Relaxed structures: I41/amd Sn(110) on P21/c As2Se3(010)

4 cells of Sn(110) on 1 of As2Se3(010), with [1-1-1] along [100]; the film is strained by +2.0% and −2.7% in the plane and +0.5% along its normal. The learned potential PET-MAD placed the film on the substrate, for up to three pairs of terminations. DFT then relaxed up to 6 Å on each side of the interface, with the rest of the substrate held and the rest of the film rigid, and the same atoms of each slab alone.

The interface (20 As, 30 Se and 24 Sn atoms), relaxed in r2SCAN+rVV10:
74
Lattice="4.3063 0 0 -0.1093 12.1222 0 0 0 50.4" pbc="T T F"
Se 2.314 10.37 7.273
Se 2.379 4.961 7.429
As 3.853 12.05 8.123
As 3.94 3.297 8.265
Se 0.331 7.639 8.322
Se 2.532 1.573 9.262
As 1.745 9.346 9.357
As 1.745 6.024 9.475
Se 0.171 11.004 10.181
Se 0.216 4.325 10.357
Se 4.123 7.921 12.258
Se 4.177 1.185 12.542
As 2.615 6.195 13.105
As 2.608 2.859 13.323
Se 1.805 10.65 13.37
Se 4.013 4.589 14.33
As 0.4 8.92 14.376
As 0.517 0.134 14.595
Se 1.97 7.246 15.157
Se 2.025 1.86 15.442
Se 2.172 10.262 17.248
Se 2.227 4.877 17.533
As 3.68 11.988 18.096
As 3.797 3.203 18.314
Se 0.184 7.533 18.361
Se 2.391 1.472 19.321
As 1.589 9.264 19.367
As 1.582 5.927 19.586
Se 0.02 10.938 20.148
Se 0.074 4.201 20.433
Se 4.123 7.921 22.239
Se 4.177 1.185 22.524
As 2.615 6.195 23.087
As 2.608 2.859 23.305
Se 1.805 10.65 23.352
Se 4.013 4.589 24.312
As 0.4 8.92 24.358
As 0.517 0.134 24.577
Se 1.97 7.246 25.14
Se 2.025 1.86 25.424
Se 2.427 10.29 27.423
Se 2.484 4.939 27.501
As 3.907 12.053 28.109
As 4.032 3.26 28.219
Se 0.452 7.6 28.564
Se 2.615 1.546 29.26
As 1.865 9.306 29.581
As 1.878 5.938 29.656
Se 0.301 11.023 30.344
Se 0.319 4.212 30.426
Sn 3.345 0.976 32.679
Sn 1.258 6.843 32.721
Sn 2.353 3.812 32.931
Sn 0.176 9.658 32.917
Sn 2.279 10.777 34.603
Sn 1.137 1.509 34.779
Sn 0.165 4.622 34.818
Sn 3.256 7.475 34.796
Sn 3.042 2.694 36.831
Sn 0.88 8.782 36.804
Sn 4.038 11.696 36.848
Sn 1.937 5.666 36.941
Sn 0.88 2.813 38.949
Sn 4.083 5.843 38.949
Sn 2.979 8.874 38.949
Sn 1.875 11.904 38.949
Sn 3.591 1.296 41.051
Sn 2.487 4.327 41.051
Sn 1.384 7.357 41.051
Sn 0.28 10.388 41.051
Sn 1.438 1.302 43.09
Sn 0.334 4.333 43.09
Sn 3.537 7.363 43.09
Sn 2.433 10.394 43.09

The slab of P21/c As2Se3(010) alone (20 As and 30 Se atoms), relaxed in r2SCAN+rVV10:
50
Lattice="4.3063 0 0 -0.1093 12.1222 0 0 0 38.4" pbc="T T F"
Se 2.314 10.37 7.631
Se 2.379 4.961 7.787
As 3.853 12.05 8.481
As 3.94 3.297 8.623
Se 0.331 7.639 8.68
Se 2.532 1.573 9.62
As 1.745 9.346 9.714
As 1.745 6.024 9.833
Se 0.171 11.004 10.539
Se 0.216 4.325 10.715
Se 4.123 7.921 12.615
Se 4.177 1.185 12.9
As 2.615 6.195 13.463
As 2.608 2.859 13.681
Se 1.805 10.65 13.727
Se 4.013 4.589 14.688
As 0.4 8.92 14.734
As 0.517 0.134 14.953
Se 1.97 7.246 15.515
Se 2.025 1.86 15.8
Se 2.172 10.262 17.606
Se 2.227 4.877 17.891
As 3.68 11.988 18.454
As 3.797 3.203 18.672
Se 0.184 7.533 18.718
Se 2.391 1.472 19.679
As 1.589 9.264 19.725
As 1.582 5.927 19.944
Se 0.02 10.938 20.506
Se 0.074 4.201 20.791
Se 4.123 7.921 22.597
Se 4.177 1.185 22.882
As 2.615 6.195 23.445
As 2.608 2.859 23.663
Se 1.805 10.65 23.709
Se 4.013 4.589 24.67
As 0.4 8.92 24.716
As 0.517 0.134 24.935
Se 1.97 7.246 25.497
Se 2.025 1.86 25.782
Se 2.32 10.348 27.674
Se 2.372 4.942 27.871
As 3.824 12.075 28.537
As 3.933 3.269 28.666
Se 0.325 7.62 28.734
Se 2.54 1.561 29.72
As 1.71 9.339 29.762
As 1.724 5.977 29.924
Se 0.175 11.033 30.584
Se 0.214 4.277 30.759

The strained slab of I41/amd Sn(110) alone (24 Sn atoms), relaxed in r2SCAN+rVV10:
24
Lattice="4.3063 0 0 -0.1093 12.1222 0 0 0 24" pbc="T T F"
Sn 3.778 2.209 6.862
Sn 2.674 5.24 6.862
Sn 1.57 8.27 6.863
Sn 0.466 11.3 6.862
Sn 1.691 1.435 8.797
Sn 0.587 4.466 8.797
Sn 3.789 7.496 8.798
Sn 2.685 10.527 8.798
Sn 4.135 0.373 10.931
Sn 3.031 3.404 10.931
Sn 1.927 6.434 10.931
Sn 0.823 9.465 10.932
Sn 2.008 0.012 13.012
Sn 0.904 3.042 13.012
Sn 4.107 6.073 13.012
Sn 3.003 9.104 13.012
Sn 3.615 1.526 15.115
Sn 2.512 4.556 15.115
Sn 1.408 7.587 15.115
Sn 0.304 10.617 15.115
Sn 1.462 1.532 17.154
Sn 0.358 4.563 17.154
Sn 3.561 7.593 17.154
Sn 2.457 10.624 17.154
